Relaxed structures: Cmcm BaCu4S3(010) on Fd-3m Si(111)

2 cells of BaCu4S3(010) on 6 of Si(111), with [100] along [10-1]; the film is strained by −1.0% and −2.2% in the plane and +2.6% along its normal. The learned potential PET-MAD placed the film on the substrate, for up to three pairs of terminations. DFT then relaxed up to 6 Å on each side of the interface, with the rest of the substrate held and the rest of the film rigid, and the same atoms of each slab alone.

The strained slab of Cmcm BaCu4S3(010) alone (16 Ba, 64 Cu and 48 S atoms), relaxed in r2SCAN+rVV10:
128
Lattice="3.8403 0 0 0 19.9548 0 0 0 40.96" pbc="T T F"
Ba 1.956 0.501 6.653
Ba 1.954 10.479 6.651
S 0.037 2.732 7.166
S 0.033 8.248 7.163
S 0.033 12.71 7.163
S 0.036 18.225 7.164
Cu 1.957 3.54 7.974
Cu 1.953 7.44 7.971
Cu 1.952 13.517 7.973
Cu 1.956 17.415 7.97
S 1.955 5.49 9.037
S 1.954 15.467 9.038
Cu 0.03 1.767 9.254
Cu 0.038 9.215 9.252
Cu 0.039 11.745 9.252
Cu 0.033 19.192 9.254
Cu 0.036 4.249 9.595
Cu 0.034 6.733 9.592
Cu 0.033 14.226 9.595
Cu 0.035 16.711 9.592
S 1.953 0.5 10.043
S 1.957 10.478 10.041
Cu 1.955 2.759 10.776
Cu 1.955 8.218 10.775
Cu 1.955 12.736 10.776
Cu 1.955 18.196 10.777
S 0.035 3.539 11.707
S 0.035 7.436 11.706
S 0.035 13.517 11.707
S 0.035 17.413 11.706
Ba 0.035 0.499 13.052
Ba 0.035 10.477 13.052
Ba 1.955 5.487 13.265
Ba 1.955 15.465 13.265
S 1.956 2.448 14.613
S 1.954 8.528 14.608
S 1.956 12.425 14.613
S 1.954 18.505 14.608
Cu 0.037 3.229 15.469
Cu 0.034 7.747 15.466
Cu 0.037 13.207 15.469
Cu 0.034 17.724 15.466
S 0.035 5.488 15.968
S 0.035 15.466 15.968
Cu 1.956 1.715 16.743
Cu 1.954 9.257 16.744
Cu 1.956 11.692 16.743
Cu 1.954 19.234 16.744
Cu 1.953 4.269 16.894
Cu 1.957 6.704 16.895
Cu 1.953 14.246 16.894
Cu 1.957 16.681 16.895
S 0.035 0.498 17.674
S 0.035 10.476 17.674
Cu 0.035 2.763 18.169
Cu 0.035 8.211 18.167
Cu 0.035 12.741 18.169
Cu 0.035 18.188 18.167
S 1.955 3.539 19.029
S 1.955 7.436 19.028
S 1.955 13.517 19.029
S 1.955 17.413 19.028
Ba 1.955 0.499 20.374
Ba 1.955 10.477 20.374
Ba 0.035 5.487 20.587
Ba 0.035 15.465 20.587
S 0.036 2.448 21.935
S 0.034 8.528 21.93
S 0.036 12.425 21.935
S 0.034 18.505 21.93
Cu 1.957 3.229 22.791
Cu 1.954 7.747 22.788
Cu 1.957 13.207 22.791
Cu 1.954 17.724 22.788
S 1.955 5.488 23.29
S 1.955 15.466 23.29
Cu 0.036 1.715 24.065
Cu 0.034 9.257 24.066
Cu 0.036 11.692 24.065
Cu 0.034 19.234 24.066
Cu 0.033 4.269 24.216
Cu 0.037 6.704 24.218
Cu 0.033 14.246 24.216
Cu 0.037 16.681 24.218
S 1.955 0.498 24.996
S 1.955 10.476 24.996
Cu 1.955 2.763 25.491
Cu 1.956 8.211 25.489
Cu 1.955 12.741 25.491
Cu 1.956 18.188 25.489
S 0.035 3.539 26.351
S 0.035 7.436 26.35
S 0.035 13.517 26.351
S 0.035 17.413 26.35
Ba 0.035 0.499 27.696
Ba 0.035 10.477 27.696
Ba 1.955 5.487 27.909
Ba 1.955 15.465 27.909
S 1.956 2.448 29.257
S 1.954 8.528 29.252
S 1.956 12.425 29.257
S 1.954 18.505 29.252
Cu 0.035 3.232 30.198
Cu 0.033 7.741 30.193
Cu 0.035 13.209 30.198
Cu 0.033 17.718 30.193
S 0.037 5.488 30.883
S 0.037 15.465 30.883
Cu 1.954 1.731 31.369
Cu 1.952 9.241 31.366
Cu 1.954 11.709 31.369
Cu 1.952 19.218 31.366
Cu 1.958 4.224 31.716
Cu 1.957 6.747 31.717
Cu 1.958 14.201 31.716
Cu 1.957 16.725 31.717
S 0.033 0.498 31.948
S 0.033 10.475 31.948
Cu 0.031 2.482 32.96
Cu 0.033 8.488 32.955
Cu 0.031 12.46 32.96
Cu 0.033 18.465 32.955
S 1.954 3.277 33.799
S 1.955 7.699 33.795
S 1.954 13.254 33.799
S 1.955 17.676 33.795
Ba 0.034 5.49 34.368
Ba 0.034 15.467 34.368
